Relaxed point defects in KLiCdO2 (C2/m)

Each is one defect in a periodic cell, named by the atoms that it adds and removes. Nearby atoms may have rearranged, and its site needn't be the most stable one. Unless it was free, the lattice is the bulk crystal's, which may come from another functional.

Cd in place of one O atom (Cd17K16Li16O31, charge -2), loosely relaxed in r2SCAN:
80
Lattice="4.5514 -6.9378 -7.3025 -4.5514 -6.9378 7.3025 -11.5839 0 0.0653" pbc="T T T"
Cd -3.396 -6.962 -6.882
K -6.2 -6.917 -6.026
Cd -3.203 -5.115 -5.065
Cd -3.212 -8.795 -5.041
Cd 2.411 -6.935 -5.03
O -5.275 -8.696 -3.976
O 0.512 -6.941 -4.02
O -5.29 -5.17 -3.966
Li -7.234 -8.684 -3.944
Li -7.244 -5.184 -3.933
Li -1.39 -6.932 -3.804
Li -5.61 -10.391 -3.3
Li -5.62 -3.477 -3.321
O -7.611 -10.399 -3.158
Li 0.19 -8.723 -3.165
O -7.629 -6.935 -3.155
Li -5.648 -6.935 -3.18
Li 0.194 -5.154 -3.166
O -7.623 -3.468 -3.162
O -1.756 -8.712 -3.124
O -1.746 -5.16 -3.111
Cd -3.739 -8.624 -2.222
Cd -3.74 -5.246 -2.24
Cd -9.552 -10.552 -2.107
Cd -9.542 -6.947 -2.086
Cd -9.555 -3.322 -2.109
O 0.829 -12.14 -1.394
O 0.794 -1.76 -1.417
O -4.712 -6.932 -1.26
K -6.64 -11.816 -1.192
O -4.431 -10.399 -1.191
O -10.404 -8.713 -1.216
O -10.376 -5.17 -1.209
O -4.374 -3.468 -1.165
K -6.624 -2.095 -1.183
K -1.227 -10.419 -1.01
K -6.918 -8.633 -0.959
K -6.931 -5.266 -0.955
K -1.246 -3.463 -1.001
K -1.092 -6.932 -0.909
K -10.512 -10.498 1.006
K -4.602 -8.623 1.014
K -4.586 -5.244 1.006
K -10.513 -3.362 0.997
K -4.578 -12.047 1.066
K -10.418 -6.931 1.124
K -4.569 -1.819 1.076
O -7.07 -6.936 1.227
O -1.25 -12.144 1.327
O -1.099 -8.65 1.284
O -1.1 -5.215 1.283
O -1.237 -1.723 1.334
O -6.681 -10.282 1.374
O -6.669 -3.591 1.373
Cd -2.051 -10.336 2.223
Cd -7.863 -8.709 2.211
Cd -7.856 -5.163 2.216
Cd -2.044 -3.527 2.235
Cd -2.073 -6.931 2.323
O -4.052 -6.939 3.116
O -3.955 -10.402 3.226
Li -5.879 -10.345 3.243
Li -11.738 -8.646 3.23
Li -5.977 -6.935 3.18
Li -11.731 -5.217 3.225
Li -5.872 -3.538 3.245
O -3.954 -3.482 3.235
O -9.77 -8.68 3.293
O -9.766 -5.193 3.288
O -12.119 -6.93 4.004
O -6.387 -8.621 4.057
Li -4.421 -8.589 4.081
Li -10.232 -6.936 4.118
Li -4.404 -5.297 4.089
O -6.381 -5.25 4.075
Cd -8.245 -8.617 5.113
Cd -8.253 -5.246 5.116
Cd -13.949 -6.964 5.484
O -9.254 -6.939 6.094
K -5.689 -6.945 6.259

Cd in place of one O atom (Cd17K16Li16O31, charge +3, atomic moments summing to 0.6 μB), loosely relaxed in r2SCAN:
80
Lattice="4.5514 -6.9378 -7.3025 -4.5514 -6.9378 7.3025 -11.5839 0 0.0653" pbc="T T T"
K -5.922 -6.938 -6.351
O -2.458 -6.939 -5.921
Cd -3.374 -8.687 -5.071
Cd 2.439 -6.939 -5.134
Cd -3.372 -5.19 -5.072
Li -1.27 -6.938 -4.331
Li -7.214 -9.001 -4.25
Li -7.215 -4.874 -4.25
O 0.575 -6.939 -4.078
O -5.318 -8.8 -4.041
O -5.317 -5.076 -4.04
O -7.688 -10.459 -3.18
Li 0.127 -8.674 -3.203
O -1.906 -8.563 -3.166
O -1.906 -5.312 -3.165
Li 0.127 -5.203 -3.204
O -7.688 -3.416 -3.18
Li -5.782 -10.534 -3.108
Li -5.782 -3.341 -3.108
Cd -5.822 -6.939 -2.976
Li -2.719 -6.938 -2.744
Cd -9.606 -10.492 -2.193
Cd -9.503 -6.937 -2.207
Cd -9.606 -3.384 -2.193
Cd -3.708 -9.1 -2.109
Cd -3.709 -4.776 -2.108
O -4.15 -6.938 -1.502
O -10.337 -8.665 -1.256
O -10.335 -5.21 -1.255
O -10.532 -12.163 -1.213
O -4.901 -10.515 -1.214
O -4.9 -3.361 -1.214
O -10.532 -1.713 -1.214
K -7.047 -12.243 -0.964
K -1.072 -10.486 -0.96
K -1.071 -3.393 -0.958
K -7.048 -1.634 -0.963
K -1.016 -6.937 -0.853
K -7.18 -8.942 -0.797
K -7.18 -4.934 -0.799
K -4.74 -12.081 1.02
K -10.418 -10.28 1.046
K -4.757 -8.624 1.029
K -4.756 -5.252 1.03
K -10.415 -3.594 1.045
K -4.74 -1.795 1.02
K -10.397 -6.937 1.114
O -1.16 -8.676 1.268
O -6.962 -6.937 1.313
O -1.159 -5.2 1.269
O -1.17 -12.129 1.369
O -7.001 -10.4 1.415
O -7.002 -3.478 1.414
O -1.17 -1.748 1.368
Cd -2.18 -10.33 2.177
Cd -2.117 -6.938 2.181
Cd -2.18 -3.546 2.177
Cd -7.887 -8.631 2.32
Cd -7.887 -5.246 2.321
O -4.076 -10.411 3.223
Li -11.817 -8.641 3.246
O -4.062 -6.939 3.192
Li -11.817 -5.234 3.246
O -4.076 -3.465 3.223
Li -6.009 -10.414 3.255
O -9.828 -8.64 3.29
Li -5.997 -6.938 3.288
O -9.828 -5.236 3.289
Li -6.009 -3.462 3.256
Li -4.485 -8.664 4.073
O -12.248 -6.938 4.12
Li -10.313 -6.938 4.117
Li -4.485 -5.213 4.073
O -6.448 -8.693 4.18
O -6.448 -5.182 4.18
Cd -14.171 -6.937 5.109
Cd -8.379 -8.577 5.162
Cd -8.379 -5.298 5.161
O -9.337 -6.937 6.144
K -5.734 -6.939 6.288

Cd in place of one O atom (Cd17K16Li16O31, charge -1, atomic moments summing to 0.6 μB), loosely relaxed in r2SCAN:
80
Lattice="4.5514 -6.9378 -7.3025 -4.5514 -6.9378 7.3025 -11.5839 0 0.0653" pbc="T T T"
Cd -3.509 -6.916 -7.083
K -6.214 -6.937 -6.052
Cd -3.179 -8.537 -4.988
Cd 2.42 -6.943 -5.026
Cd -3.197 -5.311 -4.977
Li -7.225 -8.677 -3.966
O -5.23 -8.686 -4.001
O 0.529 -6.938 -4.003
Li -7.23 -5.199 -3.965
O -5.235 -5.191 -3.989
Li -1.324 -6.937 -3.712
Li -5.619 -10.385 -3.38
Li -5.624 -3.492 -3.365
O -7.599 -10.387 -3.177
Li 0.207 -8.731 -3.155
O -7.605 -6.938 -3.158
Li -5.629 -6.94 -3.179
Li 0.208 -5.15 -3.154
O -7.601 -3.485 -3.172
O -1.759 -8.691 -3.088
O -1.762 -5.184 -3.088
Cd -3.747 -8.644 -2.165
Cd -3.745 -5.24 -2.154
Cd -9.54 -10.548 -2.137
Cd -9.524 -6.942 -2.094
Cd -9.538 -3.334 -2.141
O 0.824 -12.111 -1.401
O 0.847 -1.76 -1.404
K -6.604 -11.759 -1.201
O -10.357 -8.716 -1.216
O -4.739 -6.941 -1.244
O -10.35 -5.161 -1.214
K -6.621 -2.112 -1.182
O -4.356 -10.415 -1.099
O -4.37 -3.464 -1.106
K -1.228 -10.412 -0.98
K -6.954 -8.615 -0.962
K -6.954 -5.268 -0.965
K -1.217 -3.465 -0.977
K -1.054 -6.942 -0.896
K -10.462 -10.506 0.987
K -10.448 -3.366 0.986
K -4.576 -12.084 1.082
K -4.666 -8.657 1.056
K -10.396 -6.939 1.13
K -4.673 -5.215 1.061
K -4.569 -1.794 1.078
O -1.227 -12.155 1.34
O -1.093 -8.669 1.273
O -7.056 -6.941 1.265
O -1.088 -5.208 1.272
O -1.226 -1.724 1.329
O -6.816 -10.443 1.401
O -6.837 -3.428 1.387
Cd -2.054 -10.351 2.212
Cd -7.851 -8.735 2.219
Cd -2.063 -6.936 2.249
Cd -7.853 -5.142 2.215
Cd -2.051 -3.526 2.217
O -3.972 -10.408 3.215
Li -11.735 -8.657 3.217
Li -5.974 -6.939 3.206
O -4.007 -6.938 3.18
Li -11.734 -5.222 3.214
O -3.976 -3.47 3.208
Li -5.919 -10.401 3.266
O -9.758 -8.693 3.294
O -9.76 -5.191 3.295
Li -5.928 -3.47 3.263
O -12.129 -6.941 3.979
O -6.387 -5.228 4.043
O -6.385 -8.646 4.051
Li -4.429 -8.635 4.082
Li -10.233 -6.942 4.124
Li -4.437 -5.236 4.08
Cd -8.251 -8.636 5.118
Cd -8.248 -5.242 5.115
Cd -14.047 -6.924 5.289
O -9.254 -6.939 6.084
K -5.694 -6.942 6.252

Cd in place of one O atom (Cd17K16Li16O31, charge -3, atomic moments summing to 0.6 μB), loosely relaxed in r2SCAN:
80
Lattice="4.5514 -6.9378 -7.3025 -4.5514 -6.9378 7.3025 -11.5839 0 0.0653" pbc="T T T"
Cd -2.976 -6.93 -7.063
K -6.001 -6.933 -6.033
Cd 2.486 -6.952 -5.129
Cd -3.208 -8.567 -5.019
Cd -3.234 -5.251 -5.007
O 0.57 -6.94 -4.072
Li -7.184 -8.667 -4.003
Li -7.184 -5.21 -3.999
O -5.212 -8.706 -3.949
O -5.216 -5.182 -3.938
Li -1.337 -6.939 -3.766
Li -5.619 -10.425 -3.404
Li -5.584 -3.46 -3.332
O -7.611 -10.361 -3.238
Li 0.203 -8.728 -3.189
O -7.597 -6.939 -3.157
Li 0.2 -5.152 -3.192
O -7.61 -3.521 -3.227
O -1.739 -8.678 -3.086
Li -5.614 -6.948 -3.126
O -1.74 -5.198 -3.097
Cd -9.538 -10.535 -2.221
Cd -9.546 -6.932 -2.165
Cd -9.539 -3.35 -2.233
Cd -3.735 -8.714 -2.138
Cd -3.723 -5.211 -2.133
O 0.869 -12.105 -1.496
O 0.925 -1.751 -1.495
O -10.344 -8.713 -1.264
O -4.74 -6.956 -1.251
O -10.36 -5.155 -1.265
K -6.598 -11.435 -1.124
K -1.258 -10.512 -1.054
O -4.266 -3.385 -1.123
K -1.243 -3.372 -1.062
K -6.677 -2.367 -1.115
O -4.16 -10.524 -1.05
K -7.086 -8.521 -0.92
K -1.015 -6.95 -0.909
K -7.048 -5.331 -0.934
K -10.442 -10.467 0.947
K -10.422 -3.399 0.934
K -4.727 -8.681 1.034
K -4.74 -5.192 1.038
K -4.612 -12.124 1.099
K -4.628 -1.76 1.079
O -1.084 -8.671 1.227
K -10.364 -6.937 1.198
O -7.377 -6.932 1.153
O -1.089 -5.214 1.225
O -1.055 -12.165 1.35
O -1.039 -1.726 1.342
O -6.859 -10.344 1.391
O -6.892 -3.509 1.38
Cd -2.029 -10.386 2.116
Cd -2.03 -3.496 2.123
Cd -2.126 -6.943 2.199
Cd -7.877 -8.684 2.392
Cd -7.888 -5.179 2.386
O -4.101 -6.931 2.995
O -3.943 -10.436 3.136
O -3.95 -3.438 3.13
Li -5.912 -10.392 3.233
Li -11.76 -8.663 3.224
Li -11.769 -5.231 3.231
Li -5.928 -3.476 3.24
Li -5.963 -6.937 3.348
O -9.82 -8.665 3.389
O -9.824 -5.226 3.4
O -12.262 -6.953 3.906
O -6.309 -8.698 4.019
Li -4.373 -8.597 3.994
Li -4.392 -5.267 3.989
O -6.331 -5.18 4.016
Li -10.446 -6.94 4.36
Cd -8.264 -8.331 5.313
Cd -8.26 -5.576 5.32
Cd -13.839 -6.899 5.531
K -5.478 -6.952 6.272
O -10.166 -6.92 6.433

Cd in place of one K atom (Cd17K15Li16O32, charge +1), loosely relaxed in r2SCAN:
80
Lattice="4.5514 -6.9378 -7.3025 -4.5514 -6.9378 7.3025 -11.5839 0 0.0653" pbc="T T T"
O -2.306 -6.938 -5.991
Cd -6.232 -6.941 -5.594
Cd -3.314 -8.643 -5.125
Cd 2.385 -6.94 -5.057
Cd -3.313 -5.238 -5.123
O -5.287 -8.537 -4.179
O -5.288 -5.343 -4.178
Li -1.408 -6.939 -4.089
O 0.532 -6.939 -4.079
Li -7.234 -8.696 -3.902
Li -7.234 -5.181 -3.901
O -7.594 -10.412 -3.169
Li -5.64 -10.424 -3.203
O -1.821 -8.673 -3.236
Li 0.147 -8.671 -3.238
O -1.82 -5.205 -3.237
Li 0.147 -5.206 -3.238
O -7.594 -3.465 -3.166
Li -5.64 -3.453 -3.2
O -7.602 -6.939 -3.115
Li -5.646 -6.939 -3.018
Cd -9.529 -10.405 -2.173
Cd -3.707 -8.671 -2.213
Cd -3.708 -5.202 -2.214
Cd -9.533 -3.468 -2.175
Cd -9.534 -6.938 -2.102
O -4.694 -10.387 -1.357
O -4.69 -3.489 -1.357
O -10.482 -8.681 -1.262
O -4.649 -6.938 -1.305
O -10.477 -5.193 -1.262
O -10.462 -12.119 -1.241
O -10.46 -1.76 -1.241
K -6.928 -12.155 -1.019
K -1.09 -10.41 -1.047
K -1.124 -6.937 -1.018
K -1.091 -3.472 -1.049
K -6.926 -1.722 -1.016
K -6.926 -8.703 -0.921
K -6.921 -5.175 -0.918
K -4.715 -12.128 1.005
K -10.415 -10.422 1.03
K -4.634 -8.664 1.031
K -4.632 -5.212 1.031
K -10.417 -3.458 1.03
K -4.718 -1.752 1.006
K -10.481 -6.937 1.08
O -6.949 -10.419 1.314
O -1.151 -8.696 1.272
O -6.898 -6.942 1.321
O -1.152 -5.186 1.27
O -6.951 -3.463 1.314
O -0.932 -12.284 1.39
O -0.934 -1.598 1.388
Cd -1.995 -10.455 2.185
Cd -7.84 -8.664 2.236
Cd -2.043 -6.939 2.226
Cd -7.839 -5.219 2.232
Cd -1.994 -3.428 2.18
Li -5.958 -10.419 3.205
O -3.944 -10.441 3.156
O -9.773 -8.681 3.239
Li -5.932 -6.939 3.246
O -3.971 -6.94 3.224
O -9.773 -5.198 3.24
Li -5.958 -3.459 3.203
O -3.943 -3.438 3.16
Li -11.733 -8.671 3.267
Li -11.733 -5.207 3.265
Li -4.382 -8.681 4.043
Li -4.383 -5.199 4.043
O -6.346 -8.692 4.095
O -12.168 -6.938 4.137
Li -10.185 -6.939 4.103
O -6.346 -5.185 4.094
Cd -8.27 -8.664 5.111
Cd -8.268 -5.215 5.111
Cd -14.084 -6.942 5.218
O -9.209 -6.938 6.02
K -5.57 -6.941 6.283

Cd in place of one Li atom (Cd41K40Li39O80, charge +1), relaxed in r2SCAN:
200
Lattice="-2.4811 0 -14.5398 10.3434 -8.6723 -7.3352 -10.3434 -8.6723 7.3352" pbc="T T T"
Cd 5.766 -8.674 -19.698
O 3.88 -8.672 -18.637
Li 3.454 -10.42 -17.791
O 7.228 -8.673 -17.8
Li 3.454 -6.925 -17.791
Cd 5.305 -8.672 -16.76
O 4.458 -10.432 -15.858
O 4.458 -6.912 -15.858
K 2.184 -12.144 -15.576
K 2.168 -8.672 -15.569
K 2.184 -5.201 -15.576
K -1.364 -13.83 -13.56
K 4.437 -12.134 -13.567
K 4.437 -5.212 -13.567
K -1.364 -3.515 -13.56
K -1.361 -10.395 -13.538
K 4.411 -8.673 -13.545
K -1.361 -6.951 -13.538
O 2.212 -13.844 -13.275
O -3.613 -12.133 -13.251
O 2.185 -10.404 -13.264
O -3.601 -8.673 -13.251
O 7.967 -8.673 -13.339
O 2.185 -6.942 -13.264
O -3.613 -5.213 -13.251
O 2.212 -3.502 -13.275
O -3.616 -15.607 -13.222
O -3.616 -1.74 -13.223
Cd -4.562 -13.848 -12.351
Cd 1.251 -12.13 -12.352
Cd 7.04 -10.393 -12.368
Cd 7.04 -6.953 -12.368
Cd 1.251 -5.216 -12.352
Cd -4.562 -3.498 -12.351
Cd -4.541 -10.394 -12.336
Cd 1.25 -8.673 -12.35
Cd -4.541 -6.952 -12.336
Li -2.706 -15.54 -11.385
O -0.664 -15.463 -11.436
O 5.114 -10.401 -11.366
Li 8.952 -8.673 -11.389
O 5.114 -6.944 -11.366
O -0.665 -1.882 -11.435
Li -2.704 -1.806 -11.384
O -6.473 -13.867 -11.323
Li -2.648 -12.127 -11.329
O -0.675 -12.122 -11.341
O -6.47 -10.404 -11.328
Li 3.153 -10.407 -11.341
Li -2.641 -8.673 -11.324
O -0.676 -8.672 -11.344
O -6.469 -6.941 -11.328
Li 3.153 -6.938 -11.341
Li -2.647 -5.219 -11.329
O -0.674 -5.223 -11.341
O -6.473 -3.477 -11.323
O -3.066 -13.864 -10.463
Li -1.118 -13.825 -10.473
O 2.736 -12.151 -10.467
Li -6.895 -12.129 -10.459
Li 4.716 -12.133 -10.513
O -3.06 -10.402 -10.463
Li -1.103 -10.394 -10.489
Li -6.89 -8.672 -10.469
O 2.734 -8.673 -10.476
Li 4.701 -8.672 -10.507
Li -1.102 -6.951 -10.489
O -3.06 -6.944 -10.463
Li -6.894 -5.215 -10.459
O 2.736 -5.195 -10.467
Li 4.716 -5.212 -10.513
O -3.066 -3.482 -10.463
Li -1.118 -3.52 -10.473
Cd -5.001 -13.84 -9.469
Cd 0.804 -12.102 -9.477
Cd -4.989 -10.393 -9.461
Cd 6.609 -10.402 -9.497
Cd 0.804 -8.672 -9.475
Cd -4.989 -6.951 -9.461
Cd 6.609 -6.942 -9.497
Cd 0.804 -5.243 -9.477
Cd -5 -3.504 -9.469
Cd 0.975 -15.409 -9.4
Cd 0.975 -1.935 -9.4
O -0.181 -13.858 -8.567
O -0.136 -10.4 -8.553
O 5.684 -8.672 -8.582
O -0.136 -6.945 -8.553
O -0.181 -3.487 -8.567
O -5.916 -12.124 -8.535
O -5.925 -8.672 -8.532
O -5.916 -5.22 -8.535
K 9.208 -8.672 -8.362
K -2.386 -12.089 -8.27
K -8.152 -10.405 -8.261
K 3.432 -10.388 -8.304
K -2.373 -8.673 -8.27
K 3.432 -6.957 -8.304
K -8.152 -6.94 -8.261
K -2.386 -5.256 -8.27
K -2.484 -15.492 -8.194
K -2.484 -1.853 -8.194
K 5.652 -10.419 -6.288
K -11.696 -8.673 -6.291
K -0.127 -8.673 -6.251
K 5.652 -6.927 -6.288
K -0.129 -15.613 -6.241
K -0.134 -12.134 -6.247
K -5.891 -10.413 -6.241
K -5.891 -6.932 -6.241
K -0.134 -5.212 -6.247
K -0.129 -1.733 -6.241
O -2.388 -13.888 -5.969
O 3.418 -12.14 -6.012
O -2.383 -10.41 -5.974
O 3.42 -8.673 -6.005
O -2.383 -6.936 -5.974
O 3.418 -5.206 -6.012
O -2.388 -3.458 -5.969
O -8.186 -8.673 -5.932
Cd 2.488 -13.874 -5.101
Cd -3.297 -12.145 -5.05
Cd 2.489 -10.406 -5.092
Cd -3.295 -8.673 -5.051
Cd 2.489 -6.94 -5.092
Cd -3.296 -5.201 -5.05
Cd 2.488 -3.472 -5.101
Cd -9.04 -10.444 -5.05
Cd -9.04 -6.902 -5.05
Li -1.399 -13.88 -4.051
O 0.563 -13.881 -4.086
Li 4.385 -12.146 -4.086
O 0.565 -10.409 -4.08
Li 4.39 -8.673 -4.08
O 0.565 -6.936 -4.08
Li 4.385 -5.199 -4.087
Li -1.399 -3.466 -4.051
O 0.563 -3.464 -4.086
Li -7.157 -12.166 -4.025
O -5.217 -12.152 -4.035
Li -1.396 -10.408 -4.048
Li -7.17 -8.673 -4.027
O -5.225 -8.673 -4.045
Li -1.396 -6.938 -4.048
Li -7.157 -5.18 -4.025
O -5.217 -5.193 -4.035
O -1.814 -15.618 -3.191
Li 0.153 -15.612 -3.22
O 3.976 -13.883 -3.233
O -1.805 -12.147 -3.192
Li 0.155 -12.144 -3.219
O -7.577 -10.414 -3.181
Li -5.613 -10.413 -3.185
O 3.983 -10.41 -3.224
O -1.81 -8.673 -3.19
Li 0.155 -8.673 -3.218
O -7.576 -6.931 -3.181
Li -5.613 -6.932 -3.185
O 3.983 -6.936 -3.224
O -1.805 -5.199 -3.192
Li 0.155 -5.201 -3.22
O 3.976 -3.463 -3.233
O -1.813 -1.727 -3.191
Li 0.153 -1.733 -3.22
Cd -11.281 -8.672 -3.039
Cd 2.053 -13.882 -2.222
Cd -3.718 -12.144 -2.17
Cd 2.055 -10.41 -2.215
Cd -3.73 -8.672 -2.17
Cd 2.055 -6.934 -2.215
Cd -3.718 -5.201 -2.171
Cd 2.053 -3.463 -2.222
O 1.126 -15.618 -1.304
O -4.646 -13.876 -1.251
O 1.133 -12.147 -1.3
O -4.656 -10.412 -1.265
O 1.141 -8.672 -1.296
O -4.656 -6.932 -1.265
O 1.133 -5.198 -1.3
O -4.646 -3.468 -1.251
O 1.126 -1.726 -1.304
O -10.096 -8.672 -1.161
K -1.12 -13.879 -1.018
K -6.814 -12.209 -0.956
K -1.113 -10.405 -1.013
K -6.912 -8.673 -0.975
K -1.113 -6.94 -1.013
K -6.814 -5.136 -0.956
K -1.12 -3.467 -1.018
K -4.68 -8.673 1.031
K -4.658 -12.12 1.061
K -4.658 -5.226 1.061
O -6.931 -10.414 1.307
O -6.931 -6.932 1.307
Cd -7.853 -8.673 2.217
Li -5.957 -10.404 3.238
O -9.778 -8.672 3.241
Li -5.956 -6.941 3.238
O -6.366 -8.673 4.092
Cd -8.288 -8.672 5.095

Li in place of one Cd atom (Cd39K40Li41O80, charge -1), relaxed in r2SCAN:
200
Lattice="-2.4811 0 -14.5398 10.3434 -8.6723 -7.3352 -10.3434 -8.6723 7.3352" pbc="T T T"
Cd 5.805 -8.673 -19.49
O 3.826 -8.672 -18.682
Li 3.546 -10.335 -17.778
Li 3.547 -7.01 -17.777
O 7.234 -8.672 -17.748
Li 5.256 -8.673 -16.816
O 4.539 -10.285 -15.954
O 4.54 -7.058 -15.954
K 2.303 -8.672 -15.656
K 2.227 -12.103 -15.617
K 2.228 -5.241 -15.617
K 4.528 -8.672 -13.699
K 4.441 -12.124 -13.59
K 4.441 -5.22 -13.59
K -1.385 -13.89 -13.52
K -1.371 -10.409 -13.542
K -1.372 -6.936 -13.542
K -1.386 -3.454 -13.52
O 2.184 -13.885 -13.288
O -3.624 -12.138 -13.259
O 2.196 -10.416 -13.302
O -3.627 -8.673 -13.255
O 7.969 -8.673 -13.285
O 2.196 -6.929 -13.303
O -3.625 -5.207 -13.259
O 2.184 -3.46 -13.288
O -3.633 -15.629 -13.242
O -3.636 -1.716 -13.245
Cd 1.255 -12.143 -12.387
Cd 7.047 -10.415 -12.383
Cd 1.276 -8.672 -12.406
Cd 7.047 -6.931 -12.383
Cd 1.255 -5.202 -12.388
Cd -4.535 -13.891 -12.326
Cd -4.546 -10.411 -12.336
Cd -4.546 -6.934 -12.336
Cd -4.535 -3.453 -12.326
O -0.679 -15.61 -11.359
O -0.668 -12.137 -11.37
Li 3.161 -10.402 -11.382
O 5.117 -10.415 -11.387
O -0.659 -8.672 -11.383
Li 8.944 -8.672 -11.374
Li 3.161 -6.943 -11.382
O 5.118 -6.928 -11.387
O -0.668 -5.207 -11.371
O -0.679 -1.734 -11.359
Li -2.666 -15.627 -11.29
O -6.471 -13.873 -11.335
Li -2.64 -12.137 -11.333
O -6.469 -10.405 -11.319
Li -2.634 -8.672 -11.34
O -6.469 -6.939 -11.319
Li -2.64 -5.207 -11.333
O -6.471 -3.471 -11.335
Li -2.665 -1.718 -11.288
Li 4.699 -8.672 -10.552
Li -1.103 -13.876 -10.491
O -3.045 -13.846 -10.477
Li -6.862 -12.156 -10.461
O 2.737 -12.141 -10.51
Li 4.695 -12.145 -10.531
O -3.045 -10.397 -10.477
Li -1.086 -10.404 -10.504
Li -6.876 -8.672 -10.454
O 2.738 -8.672 -10.514
O -3.046 -6.948 -10.477
Li -1.086 -6.94 -10.504
Li -6.863 -5.188 -10.461
O 2.737 -5.204 -10.51
Li 4.695 -5.199 -10.531
O -3.045 -3.498 -10.477
Li -1.102 -3.468 -10.492
Cd -4.982 -13.959 -9.454
Cd 0.81 -12.138 -9.5
Cd -4.97 -10.421 -9.456
Cd 6.596 -10.409 -9.512
Cd 0.816 -8.672 -9.509
Cd -4.97 -6.922 -9.455
Cd 6.596 -6.934 -9.513
Cd 0.81 -5.206 -9.5
Cd -4.982 -3.384 -9.454
O -0.11 -13.867 -8.573
O -0.116 -10.399 -8.583
O 5.666 -8.672 -8.615
O -0.116 -6.944 -8.583
O -0.11 -3.476 -8.573
O -5.876 -12.16 -8.55
O -5.886 -8.672 -8.543
O -5.876 -5.183 -8.55
K -2.518 -15.69 -8.308
K -2.379 -12.176 -8.295
K -8.149 -10.417 -8.257
K 3.435 -10.406 -8.312
K -2.363 -8.672 -8.29
K 9.176 -8.672 -8.281
K -8.149 -6.927 -8.257
K 3.435 -6.938 -8.312
K -2.379 -5.168 -8.295
K -2.517 -1.654 -8.307
K -0.171 -15.601 -6.301
K -0.128 -12.137 -6.278
K 5.699 -10.377 -6.274
K -0.111 -8.673 -6.278
K 5.698 -6.967 -6.274
K -0.127 -5.208 -6.278
K -0.17 -1.744 -6.301
K -5.919 -10.41 -6.242
K -11.756 -8.673 -6.168
K -5.918 -6.935 -6.242
O -2.374 -13.871 -5.968
O 3.408 -12.146 -6.019
O -2.374 -10.405 -5.98
O 3.378 -8.672 -6.038
O -2.375 -6.941 -5.98
O 3.407 -5.199 -6.019
O -2.374 -3.475 -5.968
O -8.156 -8.673 -5.948
Cd 2.49 -13.877 -5.089
Cd -3.305 -12.137 -5.064
Cd 2.496 -10.41 -5.089
Cd -3.304 -8.673 -5.067
Cd 2.496 -6.935 -5.089
Cd -3.305 -5.209 -5.064
Cd 2.49 -3.468 -5.089
Cd -9.1 -10.402 -5.039
Cd -9.1 -6.943 -5.039
O 0.563 -13.87 -4.079
O -5.232 -12.133 -4.055
Li 4.412 -12.125 -4.085
Li -1.399 -10.405 -4.06
O 0.559 -10.403 -4.086
O -5.233 -8.672 -4.056
Li 4.403 -8.672 -4.097
Li -1.4 -6.94 -4.06
O 0.559 -6.941 -4.086
O -5.232 -5.211 -4.055
Li 4.412 -5.22 -4.085
O 0.563 -3.474 -4.079
Li -1.397 -13.87 -4.049
Li -7.197 -12.139 -4.032
Li -7.2 -8.672 -4.026
Li -7.197 -5.206 -4.031
Li -1.397 -3.475 -4.049
O -1.814 -15.603 -3.179
Li 0.15 -15.608 -3.217
O 3.982 -13.872 -3.223
O -1.818 -12.134 -3.191
Li 0.152 -12.133 -3.22
O -7.619 -10.405 -3.16
Li -5.655 -10.404 -3.191
O 3.971 -10.407 -3.226
Li -11.498 -8.672 -3.154
O -1.823 -8.673 -3.197
Li 0.144 -8.672 -3.225
O -7.619 -6.94 -3.16
Li -5.655 -6.94 -3.191
O 3.971 -6.938 -3.226
O -1.818 -5.211 -3.191
Li 0.152 -5.212 -3.22
O 3.982 -3.472 -3.223
O -1.815 -1.742 -3.178
Li 0.15 -1.736 -3.216
Cd 2.058 -13.861 -2.206
Cd -3.746 -12.137 -2.184
Cd -9.564 -10.397 -2.155
Cd 2.059 -10.39 -2.208
Cd -3.748 -8.672 -2.185
Cd 2.059 -6.954 -2.208
Cd -9.564 -6.946 -2.156
Cd -3.746 -5.206 -2.185
Cd 2.058 -3.483 -2.205
O 1.128 -15.601 -1.296
O -4.676 -13.869 -1.273
O 1.118 -12.131 -1.302
O -4.679 -10.405 -1.272
O 1.088 -8.672 -1.305
O -4.679 -6.939 -1.272
O 1.118 -5.213 -1.302
O -4.676 -3.475 -1.273
O 1.128 -1.742 -1.296
O -10.48 -8.672 -1.222
K -1.123 -13.877 -1.003
K -6.93 -12.138 -0.98
K -1.125 -10.406 -1.012
K -6.931 -8.672 -0.978
K -1.125 -6.938 -1.012
K -6.93 -5.206 -0.98
K -1.123 -3.467 -1.004
K -4.679 -12.162 1.041
K -4.682 -8.672 1.04
K -4.678 -5.183 1.041
O -6.924 -10.404 1.329
O -6.924 -6.941 1.329
Cd -7.863 -8.672 2.244
Li -5.948 -10.408 3.251
O -9.783 -8.672 3.258
Li -5.948 -6.936 3.251
O -6.368 -8.672 4.116
Cd -8.298 -8.672 5.135
